Relaxed structures: Fm-3m LiCl(100) on Fd-3m C(111)

5 cells of LiCl(100) on 12 of C(111), with [001] along [10-1]; the film is strained by +2.9% and −1.0% in the plane and −0.4% along its normal. The learned potential PET-MAD placed the film on the substrate, for up to three pairs of terminations. DFT then relaxed up to 6 Å on each side of the interface, with the rest of the substrate held and the rest of the film rigid, and the same atoms of each slab alone.

The interface (168 C, 40 Cl, 12 H and 40 Li atoms), relaxed in r2SCAN+rVV10:
260
Lattice="5.0329 0 0 -2.5165 13.0759 0 0 0 48" pbc="T T F"
H 1.26 0.726 6.728
H 3.776 0.726 6.728
H 0.002 2.905 6.728
H 2.518 2.905 6.728
H 1.26 5.085 6.728
H 3.776 5.085 6.728
H 0.002 7.264 6.728
H 2.518 7.264 6.728
H -1.257 9.443 6.728
H 1.26 9.443 6.728
H 0.002 11.623 6.728
H 2.518 11.623 6.728
C 1.259 0.726 7.829
C 3.775 0.726 7.829
C 0 2.905 7.829
C 2.517 2.905 7.829
C 1.259 5.085 7.829
C 3.775 5.085 7.829
C 0 7.264 7.829
C 2.517 7.264 7.829
C -1.258 9.443 7.829
C 1.259 9.443 7.829
C 0 11.623 7.829
C 2.517 11.623 7.829
C 0.001 1.452 8.313
C 2.517 1.452 8.313
C 1.259 3.632 8.313
C 3.775 3.632 8.313
C 0.001 5.811 8.313
C 2.517 5.811 8.313
C -1.258 7.99 8.313
C 1.259 7.99 8.313
C 0.001 10.169 8.313
C 2.517 10.169 8.313
C -1.258 12.349 8.313
C 1.259 12.349 8.313
C 0 1.452 9.855
C 2.517 1.452 9.855
C 1.258 3.632 9.855
C 3.775 3.632 9.855
C 0 5.811 9.855
C 2.517 5.811 9.855
C -1.258 7.99 9.855
C 1.258 7.99 9.855
C 0 10.17 9.855
C 2.517 10.17 9.855
C -1.258 12.349 9.855
C 1.258 12.349 9.855
C 0 0 10.367
C 2.517 0 10.367
C 1.259 2.179 10.367
C 3.775 2.179 10.367
C 0 4.358 10.367
C 2.517 4.358 10.367
C -1.258 6.537 10.367
C 1.259 6.537 10.367
C 0 8.717 10.367
C 2.517 8.717 10.367
C -1.258 10.896 10.367
C 1.259 10.896 10.367
C 0 0 11.905
C 2.517 0 11.905
C 1.258 2.179 11.905
C 3.775 2.179 11.905
C 0 4.359 11.905
C 2.517 4.359 11.905
C -1.258 6.538 11.905
C 1.258 6.538 11.905
C 0 8.717 11.905
C 2.516 8.717 11.905
C -1.258 10.897 11.905
C 1.258 10.897 11.905
C 1.258 0.726 12.418
C 3.775 0.726 12.418
C 0 2.906 12.418
C 2.517 2.906 12.418
C 1.258 5.085 12.418
C 3.775 5.085 12.418
C 0 7.264 12.418
C 2.517 7.264 12.418
C -1.258 9.444 12.418
C 1.258 9.444 12.418
C 0 11.623 12.418
C 2.516 11.623 12.418
C 1.258 0.726 13.959
C 3.775 0.726 13.959
C 0 2.906 13.959
C 2.517 2.906 13.959
C 1.258 5.085 13.959
C 3.775 5.085 13.959
C 0 7.264 13.959
C 2.517 7.264 13.959
C -1.258 9.444 13.959
C 1.258 9.444 13.959
C 0 11.623 13.959
C 2.516 11.623 13.959
C 0 1.453 14.473
C 2.517 1.453 14.473
C 1.258 3.632 14.473
C 3.775 3.632 14.473
C 0 5.812 14.473
C 2.517 5.812 14.473
C -1.258 7.991 14.473
C 1.258 7.991 14.473
C 0 10.17 14.473
C 2.517 10.17 14.473
C -1.258 12.349 14.473
C 1.258 12.349 14.473
C 0 1.453 16.014
C 2.517 1.453 16.014
C 1.258 3.632 16.014
C 3.775 3.632 16.014
C 0 5.812 16.014
C 2.517 5.812 16.014
C -1.258 7.991 16.014
C 1.258 7.991 16.014
C 0 10.17 16.014
C 2.517 10.17 16.014
C -1.258 12.349 16.014
C 1.258 12.349 16.014
C 0 0 16.528
C 2.517 0 16.528
C 1.258 2.179 16.528
C 3.775 2.179 16.528
C 0 4.359 16.528
C 2.517 4.359 16.528
C -1.258 6.538 16.528
C 1.258 6.538 16.528
C 0 8.717 16.528
C 2.516 8.717 16.528
C -1.258 10.897 16.528
C 1.258 10.897 16.528
C 1.257 2.183 18.099
C 3.772 2.174 18.08
C -0.001 4.356 18.08
C 2.516 4.357 18.08
C -1.258 6.539 18.076
C 1.257 6.535 18.074
C -0.005 8.714 18.085
C 2.519 8.714 18.085
C -1.259 10.901 18.088
C 1.257 10.893 18.074
C -2.516 13.073 18.079
C -0.002 13.074 18.079
C 1.257 0.733 18.588
C 3.774 0.708 18.566
C -0.007 2.906 18.573
C 2.519 2.907 18.573
C 1.257 5.088 18.571
C 3.774 5.082 18.553
C 0.002 7.262 18.567
C 2.513 7.261 18.566
C 1.257 9.431 18.551
C -1.259 9.451 18.579
C 0.006 11.625 18.582
C 2.509 11.625 18.581
C 3.775 0.723 20.158
C 3.773 5.079 20.207
C -0.013 7.249 20.206
C 2.526 7.249 20.204
C 1.256 9.421 20.238
C -0.023 11.601 20.174
C 2.536 11.601 20.173
C 1.258 0.708 20.306
C 0.014 2.901 20.251
C 2.503 2.9 20.252
C 1.258 5.064 20.256
C -1.261 9.408 20.318
C -0.004 1.441 20.534
C 2.521 1.44 20.534
C 3.775 3.621 20.471
C 0.001 5.798 20.504
C 2.514 5.798 20.505
C 1.256 7.963 20.461
C -0.006 10.148 20.519
C 2.518 10.148 20.519
C 1.257 12.322 20.594
C 1.259 3.628 20.691
C -1.26 7.955 20.683
C -1.26 12.317 20.681
Cl 1.258 12.312 22.502
Li 1.259 3.981 22.914
Li -1.259 7.406 22.862
Li -1.259 12.24 22.876
Cl 3.775 4.13 23.067
Cl 1.258 7.107 23.139
Cl 1.259 1.558 23.347
Li 3.775 1.779 23.31
Li 1.258 9.477 23.361
Cl -1.259 9.821 23.367
Cl 1.259 4.333 25.693
Li 3.775 4.435 25.702
Li 1.258 6.855 25.662
Cl -1.258 6.971 25.716
Li 1.259 1.715 25.767
Cl 3.775 1.656 25.766
Li -1.258 9.625 25.782
Cl 1.258 9.68 25.77
Cl -1.258 12.211 25.778
Li 1.259 12.207 25.964
Cl 1.259 1.735 28.29
Li 3.775 1.735 28.29
Li 1.259 4.35 28.29
Cl 3.775 4.35 28.29
Li -1.258 6.965 28.29
Cl 1.259 6.965 28.29
Cl -1.258 9.581 28.29
Li 1.259 9.581 28.29
Li -1.258 12.196 28.29
Cl 1.259 12.196 28.29
Li 1.259 1.735 30.822
Cl 3.775 1.735 30.822
Cl 1.259 4.35 30.822
Li 3.775 4.35 30.822
Cl -1.258 6.965 30.822
Li 1.259 6.965 30.822
Li -1.258 9.581 30.822
Cl 1.259 9.581 30.822
Cl -1.258 12.196 30.822
Li 1.259 12.196 30.822
Cl 1.259 1.735 33.354
Li 3.775 1.735 33.354
Li 1.259 4.35 33.354
Cl 3.775 4.35 33.354
Li -1.258 6.965 33.354
Cl 1.259 6.965 33.354
Cl -1.258 9.581 33.354
Li 1.259 9.581 33.354
Li -1.258 12.196 33.354
Cl 1.259 12.196 33.354
Li 1.259 1.735 35.886
Cl 3.775 1.735 35.886
Cl 1.259 4.35 35.886
Li 3.775 4.35 35.886
Cl -1.258 6.965 35.886
Li 1.259 6.965 35.886
Li -1.258 9.581 35.886
Cl 1.259 9.581 35.886
Cl -1.258 12.196 35.886
Li 1.259 12.196 35.886
Cl 1.258 1.733 38.391
Cl 3.775 4.348 38.391
Cl 1.258 6.963 38.391
Cl -1.258 9.578 38.391
Cl 1.258 12.193 38.391
Li 3.783 1.744 38.456
Li 1.266 4.359 38.456
Li -1.25 6.974 38.456
Li 1.266 9.589 38.456
Li -1.25 12.204 38.456
Li 1.26 1.74 40.812
Li 3.777 4.355 40.812
Li 1.26 6.97 40.812
Li -1.256 9.585 40.812
Li 1.26 12.201 40.812
Cl 3.777 1.734 40.987
Cl 1.26 4.349 40.987
Cl -1.256 6.964 40.987
Cl 1.26 9.579 40.987
Cl -1.256 12.194 40.987

The slab of Fd-3m C(111) alone (168 C and 12 H atoms), relaxed in r2SCAN+rVV10:
180
Lattice="5.0329 0 0 -2.5165 13.0759 0 0 0 28" pbc="T T F"
H 1.26 0.726 7.02
H 3.776 0.726 7.02
H 0.002 2.905 7.02
H 2.518 2.905 7.02
H 1.26 5.085 7.02
H 3.776 5.085 7.02
H 0.002 7.264 7.02
H 2.518 7.264 7.02
H -1.257 9.443 7.02
H 1.26 9.443 7.02
H 0.002 11.623 7.02
H 2.518 11.623 7.02
C 1.259 0.726 8.12
C 3.775 0.726 8.12
C 0 2.905 8.12
C 2.517 2.905 8.12
C 1.259 5.085 8.12
C 3.775 5.085 8.12
C 0 7.264 8.12
C 2.517 7.264 8.12
C -1.258 9.443 8.12
C 1.259 9.443 8.12
C 0 11.623 8.12
C 2.517 11.623 8.12
C 0.001 1.452 8.604
C 2.517 1.452 8.604
C 1.259 3.632 8.604
C 3.775 3.632 8.604
C 0.001 5.811 8.604
C 2.517 5.811 8.604
C -1.258 7.99 8.604
C 1.259 7.99 8.604
C 0.001 10.169 8.604
C 2.517 10.169 8.604
C -1.258 12.349 8.604
C 1.259 12.349 8.604
C 0 1.452 10.146
C 2.517 1.452 10.146
C 1.258 3.632 10.146
C 3.775 3.632 10.146
C 0 5.811 10.146
C 2.517 5.811 10.146
C -1.258 7.99 10.146
C 1.258 7.99 10.146
C 0 10.17 10.146
C 2.517 10.17 10.146
C -1.258 12.349 10.146
C 1.258 12.349 10.146
C 0 0 10.658
C 2.517 0 10.658
C 1.259 2.179 10.658
C 3.775 2.179 10.658
C 0 4.358 10.658
C 2.517 4.358 10.658
C -1.258 6.537 10.658
C 1.259 6.537 10.658
C 0 8.717 10.658
C 2.517 8.717 10.658
C -1.258 10.896 10.658
C 1.259 10.896 10.658
C 0 0 12.196
C 2.517 0 12.196
C 1.258 2.179 12.196
C 3.775 2.179 12.196
C 0 4.359 12.196
C 2.517 4.359 12.196
C -1.258 6.538 12.196
C 1.258 6.538 12.196
C 0 8.717 12.196
C 2.516 8.717 12.196
C -1.258 10.897 12.196
C 1.258 10.897 12.196
C 1.258 0.726 12.71
C 3.775 0.726 12.71
C 0 2.906 12.71
C 2.517 2.906 12.71
C 1.258 5.085 12.71
C 3.775 5.085 12.71
C 0 7.264 12.71
C 2.517 7.264 12.71
C -1.258 9.444 12.71
C 1.258 9.444 12.71
C 0 11.623 12.71
C 2.516 11.623 12.71
C 1.258 0.726 14.251
C 3.775 0.726 14.251
C 0 2.906 14.251
C 2.517 2.906 14.251
C 1.258 5.085 14.251
C 3.775 5.085 14.251
C 0 7.264 14.251
C 2.517 7.264 14.251
C -1.258 9.444 14.251
C 1.258 9.444 14.251
C 0 11.623 14.251
C 2.516 11.623 14.251
C 0 1.453 14.764
C 2.517 1.453 14.764
C 1.258 3.632 14.764
C 3.775 3.632 14.764
C 0 5.812 14.764
C 2.517 5.812 14.764
C -1.258 7.991 14.764
C 1.258 7.991 14.764
C 0 10.17 14.764
C 2.517 10.17 14.764
C -1.258 12.349 14.764
C 1.258 12.349 14.764
C 0 1.453 16.305
C 2.517 1.453 16.305
C 1.258 3.632 16.305
C 3.775 3.632 16.305
C 0 5.812 16.305
C 2.517 5.812 16.305
C -1.258 7.991 16.305
C 1.258 7.991 16.305
C 0 10.17 16.305
C 2.517 10.17 16.305
C -1.258 12.349 16.305
C 1.258 12.349 16.305
C 0 0 16.819
C 2.517 0 16.819
C 1.258 2.179 16.819
C 3.775 2.179 16.819
C 0 4.359 16.819
C 2.517 4.359 16.819
C -1.258 6.538 16.819
C 1.258 6.538 16.819
C 0 8.717 16.819
C 2.516 8.717 16.819
C -1.258 10.897 16.819
C 1.258 10.897 16.819
C 2.52 0 18.376
C 1.257 2.177 18.376
C 3.775 2.182 18.376
C -0.003 4.36 18.376
C 2.514 4.358 18.376
C 1.256 6.536 18.375
C 3.774 6.538 18.376
C 0 8.718 18.376
C 2.515 8.714 18.375
C -1.256 10.894 18.376
C 1.259 10.898 18.376
C -2.516 13.074 18.376
C 1.26 0.723 18.858
C 3.777 0.729 18.858
C 0.001 2.907 18.858
C 2.514 2.905 18.858
C 1.256 5.084 18.859
C 3.772 5.086 18.859
C -0.001 7.265 18.858
C 2.514 7.262 18.859
C -1.26 9.441 18.858
C 1.259 9.444 18.857
C 0 11.623 18.858
C 2.519 11.621 18.858
C 1.259 0.726 20.547
C 3.772 0.728 20.547
C -0.003 2.902 20.546
C 2.516 2.909 20.547
C 1.258 5.082 20.547
C 3.772 5.087 20.547
C -0.001 7.262 20.547
C 2.517 7.266 20.549
C -1.256 9.446 20.547
C 1.259 9.442 20.546
C 0.001 11.625 20.546
C 2.517 11.622 20.546
C 0 1.45 20.814
C 2.514 1.456 20.814
C 1.254 3.629 20.814
C 3.775 3.635 20.813
C 0 5.81 20.814
C 2.514 5.813 20.814
C -1.257 7.993 20.814
C 1.257 7.989 20.814
C 0.002 10.172 20.813
C 2.517 10.169 20.814
C -1.258 12.35 20.813
C 1.26 12.351 20.813

The strained slab of Fm-3m LiCl(100) alone (40 Cl and 40 Li atoms), relaxed in r2SCAN+rVV10:
80
Lattice="5.0329 0 0 -2.5165 13.0759 0 0 0 32" pbc="T T F"
Cl 1.258 1.716 7.108
Cl 3.781 4.328 7.109
Cl 1.267 6.944 7.105
Cl -1.255 9.557 7.102
Cl 1.26 12.177 7.1
Li 3.773 1.738 7.292
Li 1.26 4.354 7.289
Li -1.267 6.976 7.29
Li 1.263 9.596 7.281
Li -1.252 12.21 7.287
Li 1.258 1.732 9.628
Li 3.785 4.35 9.622
Li 1.26 6.955 9.621
Li -1.256 9.566 9.625
Li 1.256 12.184 9.631
Cl 3.777 1.715 9.701
Cl 1.258 4.333 9.703
Cl -1.258 6.948 9.698
Cl 1.262 9.563 9.697
Cl -1.255 12.175 9.697
Cl 1.261 1.72 12.203
Li 3.777 1.72 12.203
Li 1.261 4.335 12.203
Cl 3.777 4.335 12.203
Li -1.256 6.95 12.203
Cl 1.261 6.95 12.203
Cl -1.256 9.565 12.203
Li 1.261 9.565 12.203
Li -1.256 12.18 12.203
Cl 1.261 12.18 12.203
Li 1.261 1.72 14.735
Cl 3.777 1.72 14.735
Cl 1.261 4.335 14.735
Li 3.777 4.335 14.735
Cl -1.256 6.95 14.735
Li 1.261 6.95 14.735
Li -1.256 9.565 14.735
Cl 1.261 9.565 14.735
Cl -1.256 12.18 14.735
Li 1.261 12.18 14.735
Cl 1.261 1.72 17.268
Li 3.777 1.72 17.268
Li 1.261 4.335 17.268
Cl 3.777 4.335 17.268
Li -1.256 6.95 17.268
Cl 1.261 6.95 17.268
Cl -1.256 9.565 17.268
Li 1.261 9.565 17.268
Li -1.256 12.18 17.268
Cl 1.261 12.18 17.268
Li 1.261 1.72 19.8
Cl 3.777 1.72 19.8
Cl 1.261 4.335 19.8
Li 3.777 4.335 19.8
Cl -1.256 6.95 19.8
Li 1.261 6.95 19.8
Li -1.256 9.565 19.8
Cl 1.261 9.565 19.8
Cl -1.256 12.18 19.8
Li 1.261 12.18 19.8
Cl 1.26 1.717 22.305
Cl 3.776 4.332 22.305
Cl 1.26 6.947 22.305
Cl -1.256 9.563 22.305
Cl 1.26 12.178 22.305
Li 3.785 1.728 22.369
Li 1.268 4.343 22.369
Li -1.248 6.958 22.369
Li 1.268 9.573 22.369
Li -1.248 12.189 22.369
Li 1.262 1.724 24.725
Li 3.779 4.34 24.725
Li 1.262 6.955 24.725
Li -1.254 9.57 24.725
Li 1.262 12.185 24.725
Cl 3.779 1.718 24.9
Cl 1.262 4.333 24.9
Cl -1.254 6.948 24.9
Cl 1.262 9.564 24.9
Cl -1.254 12.179 24.9
